Relaxed surfaces of NiBeCd6Cr16S32 (Cm)

Miller indices refer to the conventional cell with roughly a = 12.5 Å, b = 7.2 Å, c = 23.3 Å, beta = 90.1°. A slab's termination, or an adsorbate's site, needn't be the most stable one. Unless it was free, the lattice is the bulk crystal's, which may come from another functional.

A (010) slab (3 Be, 18 Cd, 48 Cr, 3 Ni and 96 S atoms, net moment 138 μB), relaxed in r2SCAN with the first 56 atoms held:
168
Lattice="12.466 0 0 -0.0771 23.3164 0 0 0 23.6507" pbc="T T F"
S 5.297 2.892 10.8
S 2.96 5.686 10.834
S 1.124 8.844 10.822
S 7.093 14.569 10.801
S 9.431 17.357 10.834
S 11.258 20.52 10.813
S 11.321 11.68 10.931
Cr 1.004 4.285 11.044
Cr 7.237 4.285 11.048
Cr 3.069 10.267 11.037
Cr 5.154 15.959 11.044
Cr 11.387 15.959 11.049
Cr 9.306 21.929 11.031
S 7.212 23.252 11.016
Cr 9.302 10.267 11.056
Cr 3.073 21.929 11.061
S 0.979 23.252 11.077
S 5.088 11.68 11.161
S 11.53 2.892 11.293
S 9.193 5.686 11.258
S 7.357 8.844 11.27
S 0.86 14.569 11.291
S 3.198 17.357 11.258
S 5.025 20.52 11.28
Ni 8.192 0.838 12.851
Cr 12.415 1.264 12.851
Cd 4.111 2.245 12.851
S 1.75 2.891 12.851
S 8.276 3.046 12.851
Cr 10.351 4.288 12.851
S 12.431 5.524 12.851
S 6.437 5.682 12.851
Cd 4.115 6.585 12.851
Cr 8.272 7.268 12.851
Cd 12.429 8.017 12.851
S 10.093 8.849 12.851
S 4.111 9.075 12.851
Cr 6.201 10.266 12.851
S 8.27 11.425 12.851
S 2.164 11.678 12.851
Be 4.113 12.59 12.851
Cr -0.041 12.961 12.851
Cd 8.263 13.874 12.851
S 10.624 14.571 12.851
S 4.115 14.686 12.851
Cr 2.035 15.962 12.851
S -0.045 17.197 12.851
S 5.953 17.349 12.851
Cd 8.272 18.25 12.851
Cr 4.119 18.935 12.851
Cd -0.053 19.699 12.851
S 2.298 20.489 12.851
S 8.259 20.746 12.851
Cr 6.19 21.978 12.851
S 4.101 23.099 12.851
S 10.221 23.286 12.851
S 11.956 3.386 6.875
S 0.635 14.973 6.931
S 4.539 20.703 6.917
S 8.696 5.653 6.976
S 7.886 8.82 6.976
S 3.764 17.196 6.965
S 1.109 23.045 7.439
S 2.885 5.631 7.54
S 7.355 23.275 7.545
S 5.334 2.86 7.604
S 1.236 8.916 7.6
S 5.015 11.613 7.584
S 11.212 11.622 7.613
S 7.002 14.556 7.584
S 9.396 17.374 7.602
S 11.129 20.601 7.608
Cr 11.343 16.026 7.735
Cr 7.117 4.34 7.783
Cr 9.377 10.208 7.83
Cr 3.219 10.323 7.849
Cr 9.165 21.987 7.846
Cr 5.32 16.054 7.912
Cr 3.045 21.959 7.872
Cr 1.075 4.343 7.959
Cd 10.692 2.471 8.851
Cd 10.001 6.388 8.918
Cd 6.455 8.333 8.914
Cd 1.736 14.06 8.883
Cd 2.311 17.948 8.874
Cd 5.905 20.122 8.881
Ni 2.036 0.728 9.214
Cr 6.319 1.283 9.172
Cr 4.128 4.277 9.189
Cr 2.041 7.294 9.175
Cr -0.017 10.236 9.203
Cr 6.091 12.957 9.209
Cr 8.228 15.992 9.189
Cr 10.321 18.958 9.18
Cr -0.06 21.914 9.236
S 8.119 2.912 9.258
S 6.122 5.65 9.325
S 0.095 5.781 9.349
S 3.951 8.748 9.34
S 1.974 11.543 9.316
S 8.381 11.68 9.311
Be 10.351 12.547 9.253
S 4.301 14.573 9.293
S 10.276 14.683 9.28
S 12.252 17.447 9.291
S 8.415 20.43 9.343
S 2.009 20.577 9.348
S 10.411 23.235 9.297
S 4.07 23.291 9.349
S 2.079 2.933 9.376
S 10.4 8.914 9.37
S 6.241 17.401 9.404
S 11.522 2.88 14.432
S 7.329 8.82 14.445
S 0.861 14.562 14.432
S 5.047 20.504 14.429
S 9.215 5.705 14.475
S 5.021 11.61 14.506
S 3.173 17.378 14.474
S 1.229 0.072 14.628
Cr 0.987 4.278 14.733
Cr 9.235 10.262 14.67
S 11.17 11.787 14.681
Cr 11.396 15.949 14.716
Cr 5.125 15.98 14.748
Cr 3.134 21.955 14.681
S 7.319 23.161 14.676
S 5.33 2.978 14.825
Cr 7.26 4.306 14.759
Cr 2.993 10.247 14.766
S 7.06 14.667 14.826
Cr 9.388 21.886 14.783
S 2.933 5.664 14.854
S 1.043 8.887 14.897
S 9.462 17.354 14.857
S 11.355 20.543 14.918
Ni 2.78 1.27 15.631
Be 9.834 12.85 15.869
Cr 6.179 1.241 16.038
Cd 9.926 1.89 16.005
Cd 10.741 6.948 15.984
Cd 5.753 7.703 15.964
Cr 6.192 12.937 16.007
Cd 2.409 13.557 16.034
Cd 1.624 18.607 15.977
Cd 6.616 19.408 15.968
Cr 12.277 10.372 16.13
Cr 0.094 22.066 16.134
Cr 4.1 4.268 16.237
Cr 1.991 7.26 16.219
Cr 8.253 15.984 16.245
Cr 10.404 18.91 16.244
S 8.211 11.759 16.293
S 10.221 14.699 16.444
S 4.246 23.263 16.383
S 2.108 3.1 16.537
S 7.834 2.84 16.63
S 6.115 5.411 16.616
S 0.274 5.706 16.57
S 3.708 8.811 16.577
S 10.29 9.251 16.593
S 4.534 14.494 16.599
S 6.231 17.109 16.596
S 12.112 17.342 16.584
S 8.692 20.449 16.606
S 2.065 20.916 16.584
S 10.533 22.983 16.644
S 1.841 11.307 16.652

A (010) slab (3 Be, 18 Cd, 48 Cr, 3 Ni and 96 S atoms, net moment 138 μB), relaxed in r2SCAN with the first 56 atoms held:
168
Lattice="12.466 0 0 -0.0771 23.3164 0 0 0 23.6507" pbc="T T F"
S 5.297 2.892 10.8
S 2.96 5.686 10.834
S 1.124 8.844 10.822
S 7.093 14.569 10.801
S 9.431 17.357 10.834
S 11.258 20.52 10.813
S 11.321 11.68 10.931
Cr 1.004 4.285 11.044
Cr 7.237 4.285 11.048
Cr 3.069 10.267 11.037
Cr 5.154 15.959 11.044
Cr 11.387 15.959 11.049
Cr 9.306 21.929 11.031
S 7.212 23.252 11.016
Cr 9.302 10.267 11.056
Cr 3.073 21.929 11.061
S 0.979 23.252 11.077
S 5.088 11.68 11.161
S 11.53 2.892 11.293
S 9.193 5.686 11.258
S 7.357 8.844 11.27
S 0.86 14.569 11.291
S 3.198 17.357 11.258
S 5.025 20.52 11.28
Ni 8.192 0.838 12.851
Cr 12.415 1.264 12.851
Cd 4.111 2.245 12.851
S 1.75 2.891 12.851
S 8.276 3.046 12.851
Cr 10.351 4.288 12.851
S 12.431 5.524 12.851
S 6.437 5.682 12.851
Cd 4.115 6.585 12.851
Cr 8.272 7.268 12.851
Cd 12.429 8.017 12.851
S 10.093 8.849 12.851
S 4.111 9.075 12.851
Cr 6.201 10.266 12.851
S 8.27 11.425 12.851
S 2.164 11.678 12.851
Be 4.113 12.59 12.851
Cr -0.041 12.961 12.851
Cd 8.263 13.874 12.851
S 10.624 14.571 12.851
S 4.115 14.686 12.851
Cr 2.035 15.962 12.851
S -0.045 17.197 12.851
S 5.953 17.349 12.851
Cd 8.272 18.25 12.851
Cr 4.119 18.935 12.851
Cd -0.053 19.699 12.851
S 2.298 20.489 12.851
S 8.259 20.746 12.851
Cr 6.19 21.978 12.851
S 4.101 23.099 12.851
S 10.221 23.286 12.851
S 11.948 3.38 6.875
S 0.622 14.983 6.928
S 4.529 20.689 6.922
S 8.739 5.594 6.978
S 7.825 8.894 6.971
S 3.758 17.2 6.965
S 1.105 23.048 7.438
S 2.897 5.639 7.546
S 7.35 23.272 7.546
S 5.33 2.857 7.606
S 1.242 8.92 7.597
S 5.016 11.61 7.588
S 11.226 11.621 7.617
S 7.004 14.551 7.586
S 9.4 17.37 7.598
S 11.13 20.599 7.61
Cr 7.134 4.323 7.779
Cr 9.35 10.239 7.818
Cr 3.219 10.317 7.85
Cr 11.345 16.036 7.753
Cr 9.162 21.988 7.846
Cr 1.074 4.347 7.947
Cr 5.313 16.046 7.906
Cr 3.041 21.96 7.871
Cd 10.688 2.474 8.848
Cd 10.002 6.404 8.916
Cd 6.461 8.303 8.919
Cd 1.729 14.062 8.88
Cd 2.323 17.967 8.877
Cd 5.905 20.118 8.882
Ni 2.033 0.734 9.209
Cr 6.316 1.284 9.172
Cr 4.128 4.277 9.186
Cr 2.045 7.294 9.176
Cr -0.013 10.239 9.204
Cr 6.09 12.955 9.213
Cr 8.228 15.99 9.188
Cr 10.324 18.958 9.179
Cr -0.064 21.915 9.234
S 8.12 2.901 9.27
S 6.13 5.641 9.317
S 0.098 5.784 9.347
S 3.953 8.75 9.343
S 1.98 11.545 9.314
S 8.374 11.693 9.319
Be 10.355 12.541 9.25
S 4.294 14.572 9.294
S 10.279 14.682 9.281
S 12.259 17.451 9.299
S 8.415 20.427 9.343
S 2.006 20.581 9.35
S 10.408 23.234 9.298
S 4.064 23.293 9.35
S 2.077 2.939 9.371
S 10.391 8.93 9.351
S 6.239 17.395 9.398
S 11.522 2.881 14.432
S 7.329 8.82 14.445
S 0.861 14.562 14.432
S 5.047 20.504 14.429
S 9.214 5.705 14.475
S 5.02 11.609 14.506
S 3.173 17.377 14.474
S 1.228 0.071 14.628
Cr 0.986 4.278 14.731
Cr 9.235 10.262 14.67
S 11.171 11.786 14.68
Cr 11.396 15.949 14.716
Cr 5.125 15.98 14.748
Cr 3.133 21.955 14.681
S 7.316 23.161 14.676
S 5.331 2.977 14.825
Cr 7.26 4.306 14.758
Cr 2.993 10.247 14.765
S 7.06 14.667 14.826
Cr 9.389 21.887 14.783
S 2.932 5.666 14.854
S 1.043 8.887 14.897
S 9.461 17.353 14.857
S 11.354 20.544 14.918
Ni 2.777 1.273 15.63
Be 9.835 12.849 15.87
Cr 6.18 1.241 16.038
Cd 9.924 1.891 16.002
Cd 10.741 6.949 15.983
Cd 5.754 7.704 15.964
Cr 6.192 12.937 16.008
Cd 2.411 13.558 16.033
Cd 1.625 18.607 15.978
Cd 6.617 19.408 15.967
Cr 12.278 10.372 16.131
Cr 0.094 22.064 16.134
Cr 4.099 4.268 16.236
Cr 1.991 7.26 16.22
Cr 8.252 15.983 16.246
Cr 10.405 18.91 16.243
S 8.212 11.759 16.293
S 10.221 14.698 16.443
S 4.245 23.266 16.382
S 2.108 3.102 16.539
S 7.833 2.838 16.631
S 6.114 5.411 16.615
S 0.274 5.707 16.57
S 3.707 8.811 16.577
S 10.291 9.253 16.593
S 4.535 14.495 16.6
S 6.232 17.11 16.596
S 12.112 17.342 16.584
S 8.692 20.45 16.605
S 2.065 20.915 16.585
S 10.532 22.984 16.643
S 1.841 11.308 16.65

A (310) slab (3 Be, 18 Cd, 48 Cr, 3 Ni and 96 S atoms, net moment 138 μB), relaxed in r2SCAN with the first 56 atoms held:
168
Lattice="12.4947 0 0 -0.0385 23.3165 0 0 0 23.6893" pbc="T T F"
S 7.141 8.762 10.831
S 1.164 14.483 10.837
S 2.994 17.645 10.842
S 5.345 20.44 10.791
S 11.311 2.812 10.863
S 9.487 5.982 10.874
S 1.101 0.045 10.988
S 11.383 11.651 10.951
Cr 1.036 19.044 11.047
Cr 7.284 19.047 11.05
S 7.268 0.079 11.067
Cr 3.134 1.403 11.1
Cr 9.368 1.354 11.093
Cr 5.203 7.37 11.076
Cr 11.452 7.373 11.079
Cr 3.115 13.065 11.051
Cr 9.363 13.066 11.069
S 5.139 11.655 11.175
S 5.072 2.844 11.317
S 3.242 5.976 11.293
S 0.9 8.762 11.313
S 7.416 14.488 11.278
S 9.245 17.65 11.26
S 11.592 20.441 11.287
Cr 10.409 19.052 12.848
S 8.328 20.291 12.846
S 1.798 20.445 12.842
Cd 4.168 21.092 12.835
Cr 0.006 22.073 12.827
Ni 8.37 22.499 12.767
S 10.449 0.085 12.898
S 4.173 0.238 12.887
Cr 6.236 1.408 12.886
S 8.336 2.591 12.883
S 2.35 2.817 12.896
Cd 0.007 3.638 12.878
Cr 4.164 4.402 12.891
Cd 8.33 5.087 12.887
S 6.003 5.98 12.882
S 0.003 6.14 12.878
Cr 2.081 7.378 12.877
S 4.165 8.651 12.875
S 10.694 8.768 12.876
Cd 8.334 9.463 12.866
Cr 0.001 10.376 12.869
Be 4.167 10.747 12.867
S 2.216 11.657 12.866
S 8.331 11.912 12.865
Cr 6.26 13.07 12.861
S 4.168 14.262 12.855
S 10.156 14.493 12.855
Cd -0.001 15.32 12.859
Cr 8.33 16.069 12.855
Cd 4.166 16.752 12.852
S 6.49 17.651 12.854
S -0.002 17.813 12.853
S 11.997 19.917 6.886
S 4.557 2.755 6.989
S 3.785 6.031 7.018
S 0.625 8.342 6.957
S 7.939 14.503 6.995
S 8.738 17.68 6.988
S 1.189 0.331 7.435
S 2.92 17.686 7.545
S 7.456 0.062 7.55
S 11.197 2.754 7.646
S 9.466 5.954 7.632
S 7.079 8.789 7.626
S 5.059 11.711 7.603
S 11.277 11.706 7.629
S 1.277 14.403 7.615
S 5.366 20.464 7.604
Cr 11.396 7.297 7.815
Cr 9.438 13.118 7.843
Cr 7.156 18.99 7.791
Cr 3.107 1.412 7.917
Cr 9.245 1.351 7.887
Cr 5.35 7.285 7.875
Cr 3.262 12.998 7.866
Cr 1.096 18.96 7.961
Cd 5.973 3.294 8.937
Cd 2.353 5.347 8.928
Cd 1.787 9.25 8.9
Cd 6.499 14.992 8.926
Cd 10.052 16.938 8.923
Cd 10.739 20.866 8.853
Ni 2.069 22.561 9.126
Cr 10.379 4.369 9.227
Cr 8.289 7.345 9.221
Cr 6.141 10.368 9.232
Cr 0.022 13.09 9.22
Cr 2.079 16.03 9.185
Cr 4.166 19.042 9.189
Cr 6.33 22.047 9.177
S 10.496 0.094 9.328
Cr 12.477 1.443 9.259
S 12.316 5.878 9.343
S 4.349 8.748 9.306
S 10.343 8.659 9.326
Be 10.413 10.796 9.273
S 8.442 11.654 9.33
S 2.013 11.778 9.332
S 6.166 17.676 9.332
S 8.152 20.429 9.258
S 4.178 0.073 9.361
S 2.054 2.758 9.404
S 8.48 2.882 9.401
S 6.296 5.966 9.409
S 10.465 14.414 9.38
S 3.993 14.581 9.35
S 0.124 17.534 9.363
S 2.112 20.373 9.367
S 11.598 20.457 14.417
S 5.11 2.844 14.476
S 3.216 5.966 14.512
S 0.903 8.78 14.456
S 5.076 11.733 14.52
S 7.39 14.518 14.452
S 9.272 17.636 14.476
S 7.446 0.136 14.567
S 1.194 23.272 14.594
Cr 3.219 1.375 14.731
Cr 11.47 7.386 14.74
S 11.241 11.559 14.691
Cr 9.301 13.081 14.677
Cr 7.309 19.031 14.748
Cr 1.037 19.069 14.723
Cr 9.485 1.45 14.807
Cr 5.179 7.36 14.772
S 7.116 8.674 14.838
Cr 3.046 13.095 14.772
S 2.974 17.669 14.848
S 5.383 20.365 14.821
S 9.532 5.978 14.891
S 1.094 14.456 14.899
S 11.436 2.822 14.961
Be 9.905 10.495 15.883
Cd 6.695 3.944 16.002
Cd 1.68 4.708 16.015
Cd 2.468 9.786 16.044
Cr 6.256 10.405 16.016
Cd 5.812 15.635 15.969
Cd 10.817 16.407 15.981
Cd 10.01 21.435 15.985
Cr 6.289 22.093 15.999
Cr 0.172 1.255 16.132
Cr 12.354 12.974 16.134
Ni 2.437 22.381 16.105
Cr 2.039 16.087 16.222
Cr 4.164 19.054 16.225
Cr 10.472 4.427 16.278
Cr 8.316 7.371 16.265
S 8.279 11.583 16.301
S 4.372 23.296 16.31
S 10.292 8.646 16.459
S 2.202 20.271 16.465
S 2.149 2.402 16.632
S 8.762 2.871 16.627
S 12.186 5.984 16.608
S 6.295 6.239 16.625
S 4.594 8.856 16.617
S 10.368 14.098 16.59
S 3.757 14.538 16.58
S 0.325 17.644 16.571
S 6.187 17.925 16.615
S 7.903 20.502 16.608
S 10.627 0.356 16.659
S 1.886 12.039 16.656

A (310) slab (3 Be, 18 Cd, 48 Cr, 3 Ni and 96 S atoms, net moment 138 μB), relaxed in r2SCAN with the first 56 atoms held:
168
Lattice="12.4947 0 0 -0.0385 23.3165 0 0 0 23.6893" pbc="T T F"
S 7.141 8.762 10.831
S 1.164 14.483 10.837
S 2.994 17.645 10.842
S 5.345 20.44 10.791
S 11.311 2.812 10.863
S 9.487 5.982 10.874
S 1.101 0.045 10.988
S 11.383 11.651 10.951
Cr 1.036 19.044 11.047
Cr 7.284 19.047 11.05
S 7.268 0.079 11.067
Cr 3.134 1.403 11.1
Cr 9.368 1.354 11.093
Cr 5.203 7.37 11.076
Cr 11.452 7.373 11.079
Cr 3.115 13.065 11.051
Cr 9.363 13.066 11.069
S 5.139 11.655 11.175
S 5.072 2.844 11.317
S 3.242 5.976 11.293
S 0.9 8.762 11.313
S 7.416 14.488 11.278
S 9.245 17.65 11.26
S 11.592 20.441 11.287
Cr 10.409 19.052 12.848
S 8.328 20.291 12.846
S 1.798 20.445 12.842
Cd 4.168 21.092 12.835
Cr 0.006 22.073 12.827
Ni 8.37 22.499 12.767
S 10.449 0.085 12.898
S 4.173 0.238 12.887
Cr 6.236 1.408 12.886
S 8.336 2.591 12.883
S 2.35 2.817 12.896
Cd 0.007 3.638 12.878
Cr 4.164 4.402 12.891
Cd 8.33 5.087 12.887
S 6.003 5.98 12.882
S 0.003 6.14 12.878
Cr 2.081 7.378 12.877
S 4.165 8.651 12.875
S 10.694 8.768 12.876
Cd 8.334 9.463 12.866
Cr 0.001 10.376 12.869
Be 4.167 10.747 12.867
S 2.216 11.657 12.866
S 8.331 11.912 12.865
Cr 6.26 13.07 12.861
S 4.168 14.262 12.855
S 10.156 14.493 12.855
Cd -0.001 15.32 12.859
Cr 8.33 16.069 12.855
Cd 4.166 16.752 12.852
S 6.49 17.651 12.854
S -0.002 17.813 12.853
S 12.022 19.927 6.882
S 4.563 2.743 6.981
S 3.797 6.049 7.021
S 0.655 8.357 6.964
S 7.521 13.934 7.033
S 8.924 17.827 6.993
S 1.185 0.334 7.439
S 7.454 0.064 7.551
S 11.196 2.755 7.645
S 9.458 5.956 7.639
S 7.073 8.8 7.628
S 11.285 11.734 7.627
S 5.124 11.785 7.626
S 1.292 14.396 7.6
S 2.93 17.684 7.55
S 5.354 20.453 7.618
Cr 11.407 7.288 7.78
Cr 9.313 12.935 7.837
Cr 7.247 19.051 7.751
Cr 9.248 1.35 7.886
Cr 3.108 1.413 7.914
Cr 5.361 7.288 7.885
Cr 3.267 13.058 7.861
Cr 1.097 18.95 7.961
Cd 10.734 20.851 8.846
Cd 5.975 3.275 8.934
Cd 2.349 5.352 8.924
Cd 1.791 9.25 8.913
Cd 10.057 16.891 8.93
Cd 6.531 15.123 8.951
Ni 2.062 22.557 9.127
Cr 10.379 4.369 9.229
Cr 8.286 7.342 9.221
Cr 0.031 13.08 9.228
Cr 2.087 16.037 9.193
Cr 4.167 19.051 9.187
Cr 6.328 22.039 9.172
S 10.499 0.094 9.327
Cr 12.474 1.445 9.256
S 12.315 5.88 9.336
S 10.348 8.651 9.306
S 4.348 8.756 9.305
Cr 6.141 10.372 9.255
Be 10.421 10.778 9.277
S 2.048 11.795 9.313
S 10.405 14.337 9.288
S 6.195 17.715 9.282
S 8.166 20.465 9.292
S 4.17 0.071 9.361
S 2.055 2.761 9.402
S 8.48 2.88 9.402
S 6.294 5.96 9.415
S 8.407 11.577 9.4
S 3.998 14.591 9.369
S 0.125 17.523 9.365
S 2.111 20.368 9.369
S 11.599 20.457 14.417
S 5.11 2.845 14.476
S 3.216 5.968 14.512
S 0.903 8.781 14.455
S 5.076 11.733 14.519
S 7.389 14.516 14.452
S 9.271 17.636 14.477
S 7.447 0.137 14.568
S 1.194 23.276 14.594
Cr 3.218 1.376 14.73
Cr 11.47 7.386 14.742
S 11.241 11.558 14.691
Cr 9.3 13.08 14.679
Cr 7.308 19.033 14.748
Cr 1.037 19.068 14.722
Cr 9.486 1.45 14.806
Cr 5.18 7.359 14.771
S 7.118 8.672 14.837
Cr 3.046 13.097 14.774
S 2.974 17.668 14.848
S 5.381 20.365 14.821
S 9.532 5.979 14.891
S 1.095 14.458 14.899
S 11.438 2.821 14.961
Be 9.906 10.493 15.883
Cd 6.697 3.941 16.003
Cd 1.68 4.709 16.016
Cd 2.469 9.787 16.045
Cr 6.257 10.404 16.016
Cd 5.812 15.638 15.968
Cd 10.815 16.41 15.982
Cd 10.009 21.436 15.983
Cr 6.287 22.093 15.998
Cr 0.174 1.258 16.134
Cr 12.354 12.975 16.135
Ni 2.433 22.38 16.107
Cr 2.039 16.088 16.223
Cr 4.163 19.056 16.225
Cr 10.474 4.428 16.279
Cr 8.316 7.369 16.265
S 8.281 11.582 16.3
S 4.368 23.295 16.308
S 10.292 8.645 16.461
S 2.199 20.272 16.468
S 2.151 2.404 16.633
S 8.764 2.871 16.627
S 12.188 5.986 16.608
S 6.296 6.238 16.623
S 4.594 8.854 16.615
S 10.368 14.099 16.588
S 3.758 14.539 16.579
S 0.325 17.644 16.572
S 6.186 17.927 16.617
S 7.903 20.503 16.608
S 10.63 0.356 16.659
S 1.888 12.039 16.656

A (11-3) slab (3 Be, 18 Cd, 48 Cr, 3 Ni and 96 S atoms, net moment 136 μB), relaxed in r2SCAN with the first 83 atoms held:
168
Lattice="7.2028 0 0 3.4849 29.891 0 0 0 29.9081" pbc="T T F"
Cr 5.333 20.904 11.508
Cr 8.931 20.907 11.507
S 7.141 15.531 11.647
S 7.142 12.277 11.754
Cr 1.748 13.862 11.826
Cr 5.332 13.863 11.826
Cr 7.108 28.827 11.844
S 3.539 15.415 11.91
S 7.157 8.181 12.063
S 3.541 12.259 12.101
S 5.118 23.218 12.17
S 9.139 23.223 12.164
S 7.162 4.971 12.282
Cr 1.755 6.591 12.316
Cr 5.359 6.588 12.317
S 3.555 8.207 12.355
Cd 7.125 24.648 12.513
S 7.228 1.242 12.603
S 3.555 5.027 12.598
Cr 7.134 17.915 12.573
S 3.616 1.141 12.722
S 7.132 20.297 12.972
S 3.528 20.565 13.118
Cd 3.506 27.077 13.225
Cd 7.146 10.336 13.314
Ni 7.089 3.222 13.631
S 8.688 28.458 13.636
S 5.54 28.43 13.65
Cr 3.521 22.862 13.948
Cr 5.424 0.921 14.24
S 1.956 13.971 14.235
S 5.116 13.976 14.235
Cr 3.532 15.807 14.25
S 5.217 17.61 14.238
S 9.042 17.606 14.238
Cr 1.829 0.875 14.26
Be 3.526 18.929 14.429
Cr 3.54 12.173 14.511
S 1.994 6.715 14.702
S 5.099 6.713 14.701
Cr 3.548 8.545 14.756
S 1.953 10.36 14.787
S 5.135 10.365 14.786
S 3.513 25.128 14.794
S 7.118 25.407 14.887
S 1.709 3.206 14.997
Cr 3.54 4.879 15.015
S 5.388 3.23 15.081
Cd 7.118 21.232 15.248
Cr 7.116 27.789 15.335
Cd 7.138 14.06 15.668
S 5.078 22.517 15.739
S 9.16 22.516 15.735
S 3.628 0.269 15.758
S 7.214 0.609 15.82
Cd 7.142 6.949 16.028
Cr 5.313 24.817 16.38
Cr 8.917 24.814 16.381
S 3.523 19.44 16.52
S 3.524 16.186 16.628
Cr 7.208 2.846 16.717
Cr 5.333 17.771 16.699
Cr 8.916 17.772 16.699
S 7.124 19.324 16.783
S 3.539 12.09 16.936
S 7.126 16.168 16.974
S 5.521 27.132 17.037
S 8.703 27.127 17.043
S 3.544 8.88 17.155
Cr 1.741 10.497 17.19
Cr 5.34 10.5 17.189
S 7.14 12.117 17.229
Cr 3.516 21.824 17.446
Cd 3.507 28.557 17.386
S 3.61 5.151 17.476
S 7.14 8.936 17.471
S 7.201 5.05 17.595
S 3.514 24.206 17.845
S 7.113 24.474 17.991
Cd 3.606 1.095 18.099
Cd 3.528 14.245 18.187
S 5.64 2.448 18.523
S 1.585 2.477 18.509
S 3.59 4.083 6.963
S 3.595 1.123 7.447
S 7.19 4.256 7.443
Cr 1.753 2.63 7.601
Cr 5.43 2.629 7.604
S 7.196 1.018 7.742
S 7.109 27.275 7.865
S 3.509 27.426 7.951
S 7.142 16.791 8.325
Cd 3.562 5.855 8.574
S 5.035 24.601 8.71
S 9.201 24.597 8.715
Ni 7.095 29.284 8.74
Cd 7.116 23.451 9.04
S 1.456 10.09 9.262
S 5.64 10.082 9.265
Cr 7.134 18.725 9.308
Cr 5.248 26.91 9.346
Cr 8.974 26.907 9.346
S 5.517 13.719 9.45
S 8.769 13.722 9.45
Cr 7.145 11.938 9.51
Be 7.142 15.089 9.558
Cr 7.178 4.667 9.838
Cr 7.156 8.396 9.759
S 1.518 2.829 9.872
S 5.661 2.813 9.878
S 1.558 6.506 9.882
S 5.572 6.491 9.883
S 7.131 21.122 9.862
S 3.53 21.442 9.99
Cr 7.205 0.967 10.121
S 5.366 29.214 10.196
S 8.834 29.212 10.189
Cd 3.529 17.226 10.306
Cr 3.523 23.868 10.405
Cd 3.547 10.167 10.609
S 5.51 18.579 10.904
S 8.755 18.583 10.906
S 3.511 26.24 10.904
S 7.112 26.599 10.971
Cd 3.585 3.03 11.168
Ni 3.53 7.137 18.513
Cr 7.109 26.748 18.753
S 5.551 17.828 19.138
S 8.697 17.834 19.137
S 5.43 21.492 19.081
S 8.804 21.496 19.081
Cr 1.757 4.781 19.154
Cr 5.452 4.751 19.159
Cr 7.12 19.666 19.15
Cr 7.128 15.963 19.259
Be 7.115 22.831 19.293
Cr 7.137 12.526 19.486
S 7.107 28.995 19.579
Cr 7.135 8.889 19.711
S 1.52 10.668 19.668
S 5.555 10.669 19.659
S 5.582 14.275 19.689
S 8.683 14.283 19.692
S 5.424 7.121 19.803
S 3.507 29.293 19.801
S 1.671 7.132 19.881
Cd 3.508 24.799 20.248
Cr 7.219 1.819 20.283
Cd 3.524 18.513 20.324
S 5.419 26.457 20.48
S 8.8 26.458 20.48
S 7.207 4.186 20.717
S 3.601 4.541 20.761
Cd 3.541 9.63 21.009
Cr 5.431 28.783 21.145
Cr 8.784 28.784 21.144
Cr 3.576 6.907 21.151
Cr 5.288 21.664 21.424
Cr 8.945 21.663 21.424
S 7.115 23.368 21.373
S 7.117 20.119 21.521
Cd 3.623 2.273 21.686
Cr 7.11 25.809 21.871
S 1.579 1.033 21.966
S 5.666 1.031 21.972
S 3.516 20.187 22.034
S 3.515 23.164 22.018
S 7.108 28.012 22.704

A (001) slab (1 Be, 6 Cd, 16 Cr, 1 Ni and 32 S atoms, net moment 46 μB), relaxed in r2SCAN with the first 31 atoms held:
56
Lattice="7.2028 0 0 3.5848 6.2473 0 0 0 36.7158" pbc="T T F"
Cd 3.561 2.062 11.53
Cr 7.158 4.145 12.214
Cd 10.756 6.229 12.963
S 7.159 2.319 13.79
S 5.574 5.055 13.79
S 8.734 5.058 13.794
S 3.557 2.06 14.02
Cr 5.366 3.108 15.212
Cr 8.95 3.108 15.212
Cr 7.15 6.215 15.212
S 7.157 4.145 16.37
S 1.873 1.085 16.623
S 5.25 1.087 16.626
S 3.556 4.012 16.626
Be 3.559 2.061 17.535
Cr 10.752 6.227 17.906
Cd 7.151 4.141 18.819
S 7.165 1.781 19.515
S 5.111 5.328 19.515
S 9.194 5.324 19.516
S 3.561 2.062 19.632
Cr 1.761 1.02 20.907
Cr 5.366 1.019 20.904
Cr 3.554 4.147 20.904
S 10.749 6.225 22.142
S 3.566 0.225 22.302
S 1.969 2.981 22.302
S 5.151 2.983 22.295
Cd 7.159 4.146 23.196
Cr 3.565 2.064 23.88
Cd 10.742 6.221 24.644
S 1.495 0.866 7.819
S 5.651 0.859 7.81
S 3.558 4.474 7.81
Cd 3.577 2.072 7.92
S 7.16 4.147 8.037
Cr 7.168 2.049 9.19
Cr 5.345 5.197 9.19
Cr 8.972 5.196 9.191
S 10.759 6.231 10.478
S 5.573 3.228 10.635
S 8.751 3.231 10.64
S 7.158 5.982 10.64
S 1.988 1.151 25.468
S 5.136 1.157 25.469
S 3.56 3.879 25.469
S 7.159 4.146 25.681
Cr 3.565 0.032 26.887
Cr 1.803 3.076 26.887
Cr 5.317 3.079 26.89
S 3.56 2.061 28.156
S 7.16 2.129 28.242
S 5.41 5.151 28.242
S 8.908 5.159 28.229
Ni 7.164 4.149 28.863
Cr 10.76 6.231 28.908
